Relaxed point defects in GeSi3 (P-4m2)

Each is one defect in a periodic cell, named by the atoms that it adds and removes. Nearby atoms may have rearranged, and its site needn't be the most stable one. Unless it was free, the lattice is the bulk crystal's, which may come from another functional.

In in place of one Ge atom (Ge11InSi36, charge -1), relaxed in r2SCAN:
48
Lattice="-3.8848 -7.7696 -5.4928 3.8848 -7.7696 5.4928 -7.7696 3.8848 5.4928" pbc="T T T"
Si -1.938 -9.741 -2.72
Si -5.825 -5.801 -2.728
Si -1.934 -5.784 -2.716
Si -1.94 -11.681 -1.4
Si -5.818 -7.768 -1.416
Si -1.931 -7.761 -1.427
Si -5.818 -3.873 -1.381
Si -1.912 -3.858 -1.386
Ge -0.02 -11.657 0.015
Ge -7.757 -7.771 -0.001
Ge -3.865 -7.756 -0.019
Ge -0.006 -7.769 -0.009
In -11.65 -3.887 0
Ge -7.75 -3.869 0.005
Ge -3.863 -3.878 0.002
Ge 0.014 -3.886 0.019
Si -3.877 -9.696 1.371
Si -0.012 -9.717 1.365
Si -7.779 -5.825 1.397
Si -3.884 -5.826 1.396
Si -0.01 -5.829 1.368
Si -7.782 -1.932 1.405
Si -3.876 -1.937 1.395
Si 0.013 -13.519 1.476
Si 0.007 -2.024 1.476
Si -5.802 -9.709 2.718
Si -1.943 -9.714 2.739
Si 1.91 -9.724 2.717
Si -5.833 -5.833 2.745
Si -1.943 -5.832 2.745
Si 1.91 -5.832 2.72
Si -5.825 -1.931 2.742
Si -1.942 -1.968 2.768
Si -5.733 -11.651 4.015
Si 1.87 -7.784 4.003
Si -5.85 -7.78 4.086
Si -1.969 -7.777 4.086
Si -5.831 -3.883 4.078
Si -1.97 -3.899 4.103
Si -5.819 0.012 4.086
Ge -3.907 -7.767 5.49
Ge -0.011 -7.781 5.456
Ge -3.903 -3.899 5.509
Ge -0.009 -3.891 5.489
Si 0.019 -5.851 6.868
Si -3.892 -5.838 6.902
Si -3.89 -1.946 6.894
Si -1.91 -5.827 8.213

In in place of one Ge atom (Ge11InSi36, charge +1), relaxed in r2SCAN:
48
Lattice="-3.8848 -7.7696 -5.4928 3.8848 -7.7696 5.4928 -7.7696 3.8848 5.4928" pbc="T T T"
Si -5.847 -5.825 -2.724
Si -1.953 -11.708 -1.406
Si -5.826 -7.781 -1.386
Si -1.933 -7.776 -1.402
Si -5.809 -3.875 -1.372
Si -1.93 -3.858 -1.388
Ge -3.87 -7.764 -0.021
Ge -7.737 -3.887 -0.003
Ge -3.863 -3.89 -0.003
Si -0.011 -9.753 1.38
Si -3.876 -9.714 1.367
Si -7.772 -5.838 1.402
Si -3.889 -5.837 1.4
Si -0.015 -5.824 1.382
Si -7.769 -1.939 1.401
Si -3.884 -1.946 1.4
Si 0.005 -13.527 1.544
Si 0.003 -2.037 1.541
Si -5.799 -9.723 2.696
Si -1.947 -9.735 2.722
Si -5.833 -5.841 2.736
Si -1.948 -5.835 2.73
Si -5.827 -1.945 2.735
Si -9.686 -5.855 2.774
Si -1.962 -1.967 2.772
Si -9.678 -1.926 2.772
Si -5.714 -11.664 4.017
Si 1.839 -7.796 4
Si -5.834 -7.799 4.072
Si -1.971 -7.789 4.076
Si -5.825 -3.896 4.08
Si -1.961 -3.92 4.11
Si -5.807 0.004 4.081
Ge -0.03 -7.8 5.442
Ge -7.779 -7.83 5.452
Ge -3.902 -7.785 5.467
Ge -7.764 -3.898 5.467
Ge -3.896 -3.905 5.491
Ge -0.004 -3.904 5.474
Ge -7.753 0.031 5.459
Ge -3.881 -0.012 5.495
Si -3.882 -5.852 6.889
Si 0.014 -5.864 6.863
Si -3.887 -1.964 6.893
Si -5.845 -5.859 8.18
Si -1.91 -5.843 8.191
Si -5.854 -1.954 8.187
In -3.884 -3.899 10.921

In in place of one Ge atom (Ge11InSi36, atomic moments summing to 0.5 μB), relaxed in r2SCAN:
48
Lattice="-3.8848 -7.7696 -5.4928 3.8848 -7.7696 5.4928 -7.7696 3.8848 5.4928" pbc="T T T"
Si -1.924 -9.733 -2.716
Si -5.838 -5.806 -2.721
Si -1.95 -11.688 -1.402
Si -5.821 -7.768 -1.398
Si -1.931 -7.763 -1.409
Si -5.812 -3.866 -1.376
Si -1.926 -3.852 -1.386
Ge -0.017 -11.68 -0.013
Ge -7.76 -7.772 0.004
Ge -3.868 -7.754 -0.016
Ge -7.742 -3.872 0.002
Ge -3.865 -3.878 0.005
Si -3.877 -9.699 1.371
Si -0.012 -9.729 1.377
Si -7.775 -5.825 1.399
Si -3.89 -5.826 1.401
Si -0.014 -5.816 1.379
Si -7.774 -1.931 1.403
Si -3.881 -1.934 1.4
Si 0.009 -13.516 1.518
Si 0.006 -2.024 1.515
Si -5.802 -9.709 2.71
Si -1.947 -9.716 2.733
Si -5.836 -5.83 2.745
Si -1.949 -5.828 2.739
Si 1.913 -5.829 2.709
Si -5.826 -1.932 2.742
Si -1.954 -1.961 2.774
Si -9.687 -1.909 2.778
Si -5.722 -11.651 4.016
Si 1.85 -7.783 4.004
Si -5.843 -7.784 4.081
Si -1.969 -7.776 4.083
Si -5.828 -3.883 4.082
Si -1.964 -3.904 4.107
Si -5.811 0.014 4.085
Ge -3.906 -7.771 5.48
Ge -0.022 -7.781 5.455
Ge -7.768 -3.883 5.481
Ge -3.898 -3.896 5.5
Ge -0.007 -3.89 5.486
Ge -7.755 0.022 5.482
Si -3.886 -5.838 6.894
Si 0.016 -5.848 6.868
Si -3.888 -1.951 6.894
Si -5.85 -5.842 8.196
Si -1.911 -5.83 8.205
In -3.882 -3.887 10.952

Sb in place of one Si atom (Ge24SbSi71, charge +1), relaxed in r2SCAN:
96
Lattice="7.7696 0 -10.9855 3.8848 11.6544 -5.4928 7.7696 3.8848 10.9855" pbc="T T T"
Si 9.714 7.77 -12.387
Si 9.694 11.626 -12.353
Si 13.607 11.62 -12.357
Ge 11.653 7.771 -10.988
Ge 11.652 11.658 -10.978
Sb 7.766 1.944 -9.601
Si 11.653 5.836 -9.581
Si 7.766 5.88 -9.563
Si 7.77 9.714 -9.585
Si 11.653 9.713 -9.581
Si 15.526 13.593 -9.59
Si 9.717 5.834 -8.242
Si 9.71 9.71 -8.244
Si 13.595 9.71 -8.243
Si 13.594 13.591 -8.239
Si 9.871 1.941 -8.128
Si 5.811 3.917 -6.86
Si 9.726 3.921 -6.862
Si 5.829 7.773 -6.89
Si 9.713 7.775 -6.891
Si 13.592 7.773 -6.897
Si 5.865 11.638 -6.93
Si 9.712 11.656 -6.9
Si 13.592 11.653 -6.896
Ge 7.77 3.883 -5.486
Ge 11.673 3.894 -5.476
Ge 7.772 7.767 -5.495
Ge 11.655 7.773 -5.495
Ge 7.778 11.644 -5.492
Ge 11.65 11.66 -5.501
Ge 15.534 11.654 -5.499
Si 3.885 1.947 -4.085
Si 7.767 1.948 -4.083
Si 3.888 5.832 -4.091
Si 7.771 5.834 -4.087
Si 11.656 5.842 -4.083
Si 3.886 9.667 -4.076
Si 7.773 9.709 -4.089
Si 11.644 9.725 -4.103
Si 15.536 9.718 -4.094
Si 11.668 13.601 -4.093
Si 15.539 13.595 -4.09
Si 13.602 5.828 -2.755
Si 5.835 9.701 -2.751
Si 9.713 9.708 -2.751
Si 13.584 9.727 -2.771
Si 13.602 13.597 -2.751
Si 17.476 13.591 -2.75
Si 5.823 1.94 -2.747
Si 5.828 5.825 -2.748
Si 9.714 5.824 -2.747
Si 9.738 13.594 -2.746
Si 1.979 3.901 -1.437
Si 5.83 3.885 -1.404
Si 9.704 3.885 -1.405
Si 13.555 3.87 -1.439
Si 5.826 7.767 -1.398
Si 9.704 7.77 -1.405
Si 13.556 7.788 -1.436
Si 9.712 11.651 -1.406
Si 13.59 11.659 -1.407
Ge 15.537 7.951 -0.127
Ge 3.891 3.894 0
Ge 7.767 3.885 0
Ge 11.644 3.875 -0.001
Ge 7.768 7.769 0
Ge 11.642 7.778 0
Ge 7.783 11.639 0.011
Ge 11.652 11.651 -0.007
Ge 15.537 11.673 -0.017
Si 3.933 1.946 1.39
Si 7.752 5.83 1.401
Si 11.604 5.831 1.39
Si 7.772 9.706 1.413
Si 11.648 9.72 1.404
Si 11.649 13.596 1.398
Si 5.819 5.828 2.744
Si 9.683 5.825 2.747
Si 9.711 9.703 2.747
Si 13.584 9.716 2.745
Si 9.697 13.574 2.724
Si 13.601 13.574 2.725
Si 13.434 5.827 2.857
Si 5.827 3.888 4.087
Si 9.702 3.885 4.09
Si 9.702 7.769 4.093
Si 9.703 11.649 4.088
Ge 11.653 15.358 5.36
Ge 7.764 3.881 5.49
Ge 11.63 3.883 5.507
Ge 7.762 7.772 5.49
Ge 11.631 7.77 5.507
Ge 11.65 11.631 5.477
Si 7.768 5.831 6.887
Si 9.706 5.824 8.228
Si 9.718 9.728 8.218

Sb in place of one Si atom (Ge12SbSi35, charge +1), relaxed in HSE06:
48
Lattice="-3.8848 -7.7696 -5.4928 3.8848 -7.7696 5.4928 -7.7696 3.8848 5.4928" pbc="T T T"
Si -5.973 -5.828 -2.642
Si -1.981 -11.65 -1.441
Si -5.835 -7.797 -1.376
Si -1.926 -7.795 -1.373
Si -5.836 -3.858 -1.376
Si -1.926 -3.854 -1.374
Ge -3.89 -11.646 0.004
Ge -3.88 -7.76 0.009
Ge -7.78 -3.882 0.023
Ge -3.878 -3.884 0.008
Sb 0.003 -13.597 1.391
Si -3.886 -9.708 1.394
Si -0.004 -9.689 1.406
Si -7.759 -5.832 1.4
Si -3.872 -5.82 1.398
Si 0 -5.827 1.401
Si 0.006 -1.967 1.409
Si -7.728 -1.935 1.396
Si -3.874 -1.947 1.403
Si -5.83 -9.712 2.734
Si -1.951 -9.711 2.743
Si -9.704 -5.815 2.734
Si -5.811 -5.815 2.734
Si -1.936 -5.828 2.748
Si -1.938 -1.944 2.746
Si -5.804 -1.944 2.755
Si -9.565 -1.938 2.858
Si -5.794 -11.663 4.053
Si -5.79 -7.763 4.054
Si -1.94 -7.771 4.083
Si 1.901 -7.781 4.05
Si -5.82 -3.888 4.088
Si -1.938 -3.888 4.083
Si -5.821 -0.002 4.087
Ge -7.773 -7.621 5.369
Ge -7.776 3.736 5.371
Ge -3.877 -7.764 5.495
Ge -0.004 -7.786 5.495
Ge -7.751 -3.877 5.508
Ge -3.878 -3.884 5.488
Ge -7.751 -0.006 5.508
Ge -3.895 -0.008 5.509
Si -3.889 -5.823 6.881
Si -0.033 -5.835 6.867
Si -3.889 -1.952 6.89
Si -5.828 -5.84 8.22
Si -1.953 -5.841 8.224
Si -5.828 -1.946 8.228

Sb in place of one Si atom (Ge12SbSi35, atomic moments summing to 0.2 μB), relaxed in HSE06:
48
Lattice="-3.8848 -7.7696 -5.4928 3.8848 -7.7696 5.4928 -7.7696 3.8848 5.4928" pbc="T T T"
Si -5.983 -5.828 -2.634
Si -1.976 -11.645 -1.445
Si -5.833 -7.797 -1.38
Si -1.927 -7.794 -1.378
Si -5.835 -3.857 -1.379
Si -1.925 -3.857 -1.378
Ge -3.886 -11.645 0.006
Ge -3.879 -7.766 0.011
Ge -7.779 -3.879 0.023
Ge -3.875 -3.879 0.008
Sb -0.007 -13.597 1.376
Si -3.878 -9.706 1.397
Si 0 -9.684 1.407
Si -7.763 -5.833 1.392
Si -3.877 -5.82 1.393
Si -0.005 -5.828 1.398
Si 0.013 -1.971 1.409
Si -7.731 -1.931 1.398
Si -3.866 -1.949 1.403
Si -5.825 -9.712 2.741
Si -9.702 -5.814 2.74
Si -5.818 -5.815 2.733
Si 1.936 -5.831 2.744
Si -1.942 -9.708 2.751
Si -1.941 -5.827 2.752
Si -5.8 -1.943 2.758
Si -1.928 -1.947 2.753
Si -9.572 -1.937 2.862
Si -5.795 -11.669 4.048
Si -5.789 -7.758 4.047
Si 1.904 -7.784 4.044
Si -1.941 -7.766 4.082
Si -5.821 -3.888 4.083
Si -1.938 -3.893 4.082
Si -5.823 0 4.084
Ge -7.769 -7.595 5.368
Ge -7.774 3.712 5.369
Ge -3.879 -7.766 5.498
Ge 0 -7.786 5.496
Ge -7.751 -3.876 5.509
Ge -3.879 -3.885 5.49
Ge -7.752 -0.008 5.511
Ge -3.893 -0.011 5.509
Si -3.893 -5.824 6.878
Si -0.04 -5.835 6.865
Si -3.891 -1.956 6.894
Si -5.828 -5.841 8.226
Si -1.959 -5.84 8.227

One Ge vacancy (Ge11Si36), loosely relaxed in r2SCAN:
47
Lattice="-3.8848 -7.7696 -5.4928 3.8848 -7.7696 5.4928 -7.7696 3.8848 5.4928" pbc="T T T"
Si -3.887 -6.095 -4.025
Si -1.956 -9.692 -2.692
Si -5.828 -5.836 -2.712
Si -1.95 -5.836 -2.698
Si -1.901 -11.676 -1.38
Si -5.868 -7.759 -1.358
Si -5.966 -3.88 -1.374
Si -1.994 -3.864 -1.365
Si -1.922 -7.768 -1.336
Ge -3.849 -11.671 0.014
Ge -3.907 -7.77 0.032
Ge -8.075 -3.885 -0.035
Ge -3.969 -3.871 0.034
Ge -0.03 -3.722 0.041
Si 0.044 -9.775 1.433
Si -3.887 -9.734 1.418
Si -7.841 -5.807 1.395
Si -3.892 -5.828 1.426
Si 0.038 -5.783 1.437
Si -7.822 -1.947 1.378
Si -3.864 -1.918 1.42
Si -0.006 -1.653 1.459
Si -5.888 -9.727 2.689
Si -1.923 -9.736 2.743
Si -5.867 -5.827 2.724
Si -5.861 -1.929 2.71
Si -1.913 -5.823 2.751
Si -1.935 -1.922 2.784
Si -6.348 -11.662 4.024
Si -5.809 -7.802 4.044
Si -1.77 -7.788 4.068
Si 2.475 -7.776 4.05
Si -5.832 -3.881 4.058
Si -1.903 -3.891 4.097
Si -5.907 0.026 4.056
Ge -3.804 -7.818 5.405
Ge -7.715 -7.937 5.521
Ge 0.298 -7.772 5.469
Ge -7.736 -3.884 5.522
Ge -3.884 -3.888 5.451
Ge -3.959 0.043 5.46
Si -3.883 -5.886 6.791
Si -3.898 -1.909 6.803
Si 0.026 -5.835 6.907
Si -5.751 -5.85 8.22
Si -2 -5.831 8.176
Si -5.751 -1.937 8.234

One Ge vacancy (Ge11Si36, charge +2), loosely relaxed in r2SCAN:
47
Lattice="-3.8848 -7.7696 -5.4928 3.8848 -7.7696 5.4928 -7.7696 3.8848 5.4928" pbc="T T T"
Si -5.866 -5.83 -2.726
Si -1.939 -11.671 -1.372
Si -5.827 -7.766 -1.39
Si -1.955 -7.787 -1.373
Si -5.936 -3.863 -1.376
Si -1.998 -3.883 -1.414
Ge -3.879 -11.642 0.024
Ge -3.901 -7.781 0.03
Ge -7.995 -3.891 -0.002
Ge -3.943 -3.894 0
Si -3.904 -9.724 1.444
Si -7.792 -5.835 1.382
Si -3.879 -5.831 1.402
Si -7.788 -1.929 1.365
Si -3.881 -1.944 1.379
Si -0.016 -13.412 1.514
Si 0.034 -9.675 1.472
Si 0.044 -5.848 1.463
Si -0.016 -2.098 1.472
Si -5.899 -9.721 2.744
Si -5.832 -5.825 2.717
Si -1.923 -5.822 2.744
Si -9.693 -1.978 2.743
Si -5.84 -1.956 2.695
Si -1.976 -1.926 2.746
Si -1.938 -9.715 2.757
Si -9.702 -5.828 2.753
Si -5.793 -7.77 4.049
Si -5.849 -0.012 4.027
Si -6.256 -11.659 4.126
Si -1.821 -7.768 4.083
Si -5.823 -3.887 4.054
Si -1.913 -3.895 4.092
Si 2.402 -7.773 4.178
Ge -3.827 -7.784 5.435
Ge -7.782 -0.032 5.433
Ge -3.921 0.021 5.448
Ge 0.198 -7.76 5.503
Ge -7.723 -7.726 5.462
Ge -7.742 -3.877 5.486
Ge -3.887 -3.874 5.465
Si -3.879 -5.852 6.824
Si -3.886 -1.915 6.833
Si -0.015 -5.807 6.915
Si -2.017 -5.819 8.225
Si -5.744 -5.818 8.251
Si -5.739 -1.949 8.27

One Ge vacancy (Ge11Si36, charge -2), loosely relaxed in r2SCAN:
47
Lattice="-3.8848 -7.7696 -5.4928 3.8848 -7.7696 5.4928 -7.7696 3.8848 5.4928" pbc="T T T"
Si -3.898 -6.452 -4.238
Si -1.975 -9.659 -2.757
Si -5.778 -5.899 -2.804
Si -1.992 -5.892 -2.8
Si -1.944 -11.668 -1.453
Si -1.939 -3.871 -1.466
Si -5.88 -7.764 -1.364
Si -1.913 -7.764 -1.372
Si -5.792 -3.921 -1.446
Ge -7.792 -3.894 -0.094
Ge -0.022 -11.891 0.005
Ge -3.894 -7.769 0.007
Ge 0.015 -7.76 0.026
Ge -3.865 -3.867 -0.016
Ge -0.017 -3.66 -0.009
Ge -7.807 -7.759 0.054
Si -0.001 -1.379 1.322
Si 0.035 -9.796 1.406
Si -3.897 -9.728 1.404
Si -7.784 -5.779 1.406
Si -3.891 -5.817 1.4
Si 0.023 -5.735 1.405
Si -7.771 -1.98 1.385
Si -3.885 -1.91 1.402
Si -1.926 -9.73 2.727
Si -1.935 -5.821 2.74
Si -1.905 -1.884 2.724
Si -5.819 -9.793 2.787
Si 1.95 -9.628 2.784
Si 1.932 -5.896 2.788
Si -5.841 -5.832 2.758
Si -5.838 -1.924 2.75
Si -5.855 -7.812 4.081
Si -1.946 -7.779 4.088
Si -5.822 -3.875 4.092
Si -1.916 -3.863 4.064
Si -5.84 0.054 4.084
Si -6.078 -11.639 4.299
Si 2.174 -7.747 4.295
Ge 0.033 -7.77 5.439
Ge -3.905 -7.778 5.495
Ge -3.865 -3.869 5.493
Ge 0.022 -3.902 5.488
Si -0.013 -5.851 6.903
Si -3.873 -5.826 6.912
Si -3.889 -1.945 6.932
Si -1.937 -5.733 8.281

One Ge vacancy (Ge11Si36, charge -4), loosely relaxed in r2SCAN:
47
Lattice="-3.8848 -7.7696 -5.4928 3.8848 -7.7696 5.4928 -7.7696 3.8848 5.4928" pbc="T T T"
Si -2.059 -9.695 -2.849
Si -5.75 -5.832 -2.833
Si -2.062 -5.841 -2.826
Si -5.83 -7.766 -1.454
Si -1.931 -11.626 -1.443
Si -1.96 -7.776 -1.448
Si -5.864 -3.914 -1.426
Si -1.927 -3.905 -1.444
Ge -7.907 -3.889 -0.08
Ge -3.871 -11.666 0.011
Ge -3.902 -7.789 0.003
Ge -0.022 -7.769 0.013
Ge -3.888 -3.869 -0.022
Ge -0.014 -11.719 0.052
Ge -0.011 -3.816 0.06
Si -0.012 -1.547 1.043
Si -0.034 -13.958 1.093
Si -3.92 -9.73 1.445
Si 0.053 -9.724 1.434
Si -7.801 -5.804 1.384
Si -3.883 -5.823 1.391
Si 0.059 -5.822 1.443
Si -7.804 -1.978 1.398
Si -3.87 -1.923 1.398
Si -1.84 -1.918 2.644
Si -5.84 -5.832 2.742
Si -5.833 -1.94 2.74
Si -5.859 -9.806 2.847
Si -1.929 -9.709 2.752
Si -1.927 -5.831 2.754
Si 1.987 -9.603 2.861
Si 1.99 -5.933 2.874
Si -5.849 -7.783 4.089
Si -1.891 -7.77 4.119
Si -5.827 -3.884 4.095
Si -1.921 -3.845 4.054
Si -5.857 0.009 4.086
Si -6.297 -11.677 4.384
Si 2.47 -7.768 4.463
Ge -3.878 -7.77 5.502
Ge 0.145 -7.754 5.458
Ge -3.866 -3.877 5.504
Ge -3.883 -0.005 5.482
Si -3.88 -5.83 6.925
Si -0.022 -5.84 6.933
Si -3.884 -1.934 6.929
Si -1.966 -5.744 8.325

One Ge vacancy (Ge11Si36, charge -3, atomic moments summing to 0.5 μB), loosely relaxed in r2SCAN:
47
Lattice="-3.8848 -7.7696 -5.4928 3.8848 -7.7696 5.4928 -7.7696 3.8848 5.4928" pbc="T T T"
Si -2.031 -9.667 -2.81
Si -5.788 -5.832 -2.768
Si -2.013 -5.839 -2.76
Si -1.937 -11.64 -1.448
Si -5.857 -7.764 -1.4
Si -1.934 -7.774 -1.402
Si -5.835 -3.889 -1.402
Si -1.913 -3.869 -1.429
Ge -7.849 -3.889 -0.059
Ge -0.025 -11.794 0.044
Ge -3.867 -11.66 0.001
Ge -7.79 -7.763 0.031
Ge -3.899 -7.775 0.014
Ge -0.006 -7.758 0.025
Ge -3.868 -3.864 -0.008
Ge 0.004 -3.702 0.037
Si 0.02 -1.363 1.107
Si -0.026 -13.99 1.293
Si 0.033 -9.753 1.416
Si -3.914 -9.728 1.435
Si -7.794 -5.794 1.415
Si -3.883 -5.818 1.406
Si 0.038 -5.762 1.413
Si -7.794 -1.975 1.412
Si -3.864 -1.915 1.41
Si -1.931 -9.711 2.748
Si -5.828 -1.941 2.746
Si -1.84 -1.878 2.666
Si -5.851 -9.82 2.828
Si 1.958 -9.63 2.803
Si 1.949 -5.909 2.831
Si -5.838 -5.847 2.759
Si -1.924 -5.813 2.75
Si -5.859 -7.817 4.096
Si -1.93 -7.765 4.105
Si -5.829 -3.888 4.095
Si -1.918 -3.832 4.052
Si -5.846 0.018 4.083
Si -6.163 -11.717 4.329
Si 2.271 -7.786 4.336
Ge 0.076 -7.769 5.447
Ge -3.9 -7.78 5.505
Ge -3.866 -3.872 5.497
Si -3.876 -5.833 6.913
Si -0.005 -5.846 6.904
Si -3.893 -1.941 6.935
Si -1.937 -5.765 8.281

One Ge vacancy (Ge11Si36, charge -1, atomic moments summing to 0.4 μB), loosely relaxed in r2SCAN:
47
Lattice="-3.8848 -7.7696 -5.4928 3.8848 -7.7696 5.4928 -7.7696 3.8848 5.4928" pbc="T T T"
Si -3.887 -6.225 -4.062
Si -1.959 -9.68 -2.708
Si -5.817 -5.853 -2.734
Si -1.954 -5.845 -2.725
Si -1.926 -11.685 -1.415
Si -5.873 -7.758 -1.356
Si -1.905 -7.762 -1.354
Si -5.878 -3.889 -1.389
Si -1.96 -3.848 -1.405
Ge -7.93 -3.887 -0.06
Ge 0.012 -11.871 0.018
Ge -3.856 -11.67 0.007
Ge -3.891 -7.763 0.012
Ge -3.911 -3.867 0.016
Ge -0.019 -3.67 0.02
Si 0.031 -9.8 1.405
Si -3.883 -9.721 1.403
Si -7.815 -5.794 1.403
Si -3.892 -5.824 1.416
Si 0.022 -5.746 1.411
Si -7.797 -1.959 1.382
Si -3.874 -1.911 1.413
Si 0.003 -1.526 1.424
Si -5.842 -9.758 2.726
Si -1.922 -9.733 2.737
Si -5.857 -5.833 2.745
Si -1.925 -5.823 2.746
Si -5.85 -1.925 2.734
Si -1.923 -1.903 2.764
Si -6.161 -11.664 4.116
Si -5.838 -7.816 4.062
Si -1.864 -7.785 4.081
Si 2.277 -7.772 4.139
Si -5.827 -3.879 4.076
Si -1.913 -3.88 4.085
Si -5.871 0.047 4.068
Ge -3.861 -7.797 5.445
Ge 0.158 -7.777 5.442
Ge -7.742 -3.881 5.528
Ge -3.877 -3.88 5.479
Ge -3.941 0.024 5.507
Si -3.881 -5.862 6.849
Si 0.016 -5.854 6.889
Si -3.896 -1.927 6.874
Si -5.8 -5.801 8.227
Si -1.954 -5.792 8.204
Si -5.811 -1.976 8.245

One Ge vacancy (Ge11Si36, charge +1, atomic moments summing to 0.4 μB), loosely relaxed in r2SCAN:
47
Lattice="-3.8848 -7.7696 -5.4928 3.8848 -7.7696 5.4928 -7.7696 3.8848 5.4928" pbc="T T T"
Si -1.948 -9.708 -2.725
Si -5.863 -5.818 -2.723
Si -1.948 -5.838 -2.733
Si -1.928 -11.671 -1.381
Si -5.848 -7.759 -1.391
Si -1.947 -7.774 -1.372
Si -5.964 -3.868 -1.372
Si -1.995 -3.88 -1.39
Ge -3.873 -11.658 0.017
Ge -3.906 -7.773 0.019
Ge -8.047 -3.883 -0.022
Ge -3.961 -3.88 0.006
Ge -0.019 -3.866 -0.021
Si -3.898 -9.724 1.422
Si -7.822 -5.82 1.378
Si -3.885 -5.826 1.403
Si 0.04 -5.837 1.448
Si -7.818 -1.935 1.366
Si -3.88 -1.934 1.392
Si -0.026 -13.548 1.479
Si 0.037 -9.71 1.452
Si -0.021 -1.974 1.464
Si -5.897 -9.726 2.706
Si -1.935 -9.726 2.746
Si -5.851 -5.826 2.707
Si -1.922 -5.827 2.744
Si -5.858 -1.944 2.692
Si -1.969 -1.934 2.764
Si -5.806 -7.784 4.034
Si -5.833 -3.886 4.046
Si -5.877 0.004 4.03
Si -6.307 -11.656 4.069
Si -1.804 -7.78 4.075
Si 2.464 -7.779 4.128
Si -1.922 -3.899 4.096
Ge -3.825 -7.799 5.414
Ge -3.94 0.03 5.444
Ge -7.724 -7.785 5.476
Ge 0.245 -7.769 5.48
Ge -7.747 -3.884 5.492
Ge -3.898 -3.886 5.46
Si -3.893 -5.874 6.809
Si -3.901 -1.911 6.814
Si -0.007 -5.827 6.905
Si -5.752 -5.832 8.243
Si -2.018 -5.82 8.197
Si -5.748 -1.95 8.256

Ge in place of one Si atom (Ge25Si71), relaxed in r2SCAN:
96
Lattice="7.7696 0 -10.9855 3.8848 11.6544 -5.4928 7.7696 3.8848 10.9855" pbc="T T T"
Si 9.711 7.77 -12.388
Si 13.599 11.649 -12.383
Si 9.704 11.652 -12.382
Ge 7.77 7.776 -10.989
Ge 11.653 7.772 -10.988
Ge 7.766 11.652 -10.981
Ge 11.652 11.657 -10.989
Ge 7.771 1.947 -9.582
Si 7.771 5.84 -9.582
Si 11.652 5.833 -9.584
Si 7.768 9.715 -9.581
Si 11.654 9.718 -9.582
Si 15.537 13.598 -9.586
Si 9.744 1.939 -8.22
Si 9.713 5.823 -8.24
Si 5.829 9.705 -8.243
Si 9.711 9.71 -8.24
Si 13.597 9.709 -8.24
Si 13.597 13.594 -8.241
Si 5.821 3.886 -6.891
Si 9.713 3.887 -6.888
Si 5.824 7.768 -6.896
Si 9.71 7.769 -6.895
Si 13.593 7.769 -6.894
Si 5.83 11.651 -6.901
Si 9.708 11.656 -6.895
Si 13.595 11.655 -6.895
Ge 3.883 3.886 -5.489
Ge 7.767 3.882 -5.494
Ge 11.654 3.89 -5.489
Ge 7.767 7.767 -5.496
Ge 11.651 7.769 -5.494
Ge 7.767 11.651 -5.494
Ge 11.651 11.658 -5.497
Ge 15.538 11.652 -5.495
Si 3.883 1.946 -4.089
Si 7.768 1.945 -4.086
Si 3.884 5.831 -4.089
Si 7.768 5.829 -4.089
Si 11.658 5.833 -4.084
Si 3.883 9.706 -4.091
Si 7.77 9.712 -4.089
Si 11.65 9.719 -4.095
Si 15.538 9.714 -4.089
Si 11.661 13.602 -4.09
Si 15.54 13.598 -4.09
Si 1.945 5.829 -2.751
Si 5.827 9.709 -2.751
Si 13.591 9.711 -2.754
Si 1.942 1.941 -2.747
Si 5.824 1.941 -2.747
Si 5.826 5.825 -2.747
Si 9.712 5.824 -2.747
Si 13.601 5.826 -2.746
Si 9.712 9.709 -2.747
Si 9.721 13.594 -2.749
Si 13.6 13.593 -2.746
Si 17.481 13.595 -2.748
Si 1.944 3.89 -1.407
Si 5.824 3.886 -1.4
Si 9.711 3.885 -1.4
Si 13.594 3.882 -1.406
Si 5.826 7.771 -1.402
Si 9.71 7.769 -1.4
Si 13.592 7.775 -1.406
Si 9.71 11.654 -1.401
Si 13.597 11.652 -1.402
Ge 3.881 3.885 0
Ge 7.768 3.885 -0.002
Ge 11.655 3.883 -0.001
Ge 7.767 7.77 -0.001
Ge 11.653 7.771 0
Ge 15.538 7.801 -0.022
Ge 7.769 11.648 0.002
Ge 11.654 11.654 -0.003
Si 3.896 1.944 1.403
Si 7.761 5.831 1.403
Si 11.642 5.831 1.404
Si 7.773 9.713 1.409
Si 11.653 9.717 1.405
Si 11.653 13.599 1.405
Si 5.822 5.823 2.747
Si 9.701 5.823 2.745
Si 13.597 9.707 2.744
Si 9.707 13.593 2.741
Si 13.565 5.824 2.763
Si 9.713 9.706 2.751
Si 5.825 3.883 4.093
Si 9.712 3.884 4.092
Si 9.712 7.766 4.094
Si 9.71 11.655 4.091
Ge 7.769 3.883 5.49
Ge 7.767 7.769 5.489
Ge 11.653 11.647 5.489
Ge 11.656 15.508 5.47
Si 7.771 5.83 6.894

One interstitial Ge atom (Ge13Si36), loosely relaxed in r2SCAN:
49
Lattice="-3.8848 -7.7696 -5.4928 3.8848 -7.7696 5.4928 -7.7696 3.8848 5.4928" pbc="T T T"
Si -1.932 -9.702 -2.709
Si -5.852 -5.828 -2.695
Si -1.933 -5.827 -2.702
Si -1.915 -11.629 -1.372
Si -5.826 -7.77 -1.373
Si -1.928 -7.759 -1.384
Si -5.845 -3.878 -1.369
Si -1.931 -3.912 -1.352
Ge -3.872 -11.643 0.018
Ge -7.776 -7.769 0.018
Ge -0.001 -7.776 0.045
Ge -3.867 -7.747 0.008
Ge -3.887 -3.89 0.034
Ge 0.002 -11.538 0.09
Ge 0.002 -4.01 0.097
Ge -7.777 -3.876 0.061
Si -3.849 -9.685 1.394
Si -7.773 -5.835 1.428
Si -3.877 -5.828 1.432
Si -3.891 -1.958 1.441
Si -7.781 -1.929 1.435
Si -0.009 -13.488 1.522
Si 0.006 -9.646 1.47
Si 0.007 -5.909 1.467
Si -0.019 -2.061 1.524
Si -5.801 -9.657 2.736
Si -1.945 -9.702 2.783
Si -5.826 -5.816 2.776
Si -1.941 -5.841 2.789
Si -5.836 -1.951 2.781
Si -1.968 -1.953 2.806
Si -5.719 -11.637 3.999
Si 1.818 -7.778 4.049
Si -1.957 -7.774 4.131
Si -5.846 -7.738 4.123
Si -5.838 -3.886 4.118
Si -1.944 -3.898 4.123
Si -5.844 -0.019 4.123
Ge -7.792 -10.392 4.782
Ge -7.787 2.595 4.772
Ge -3.899 -7.767 5.522
Ge -3.887 -3.894 5.509
Ge -0.021 -7.784 5.556
Si -3.878 -5.824 6.904
Si 0.016 -5.826 6.9
Si -3.866 -1.942 6.892
Si -1.931 -5.859 8.24
Si -5.791 -5.864 8.287
Si -5.784 -1.913 8.269
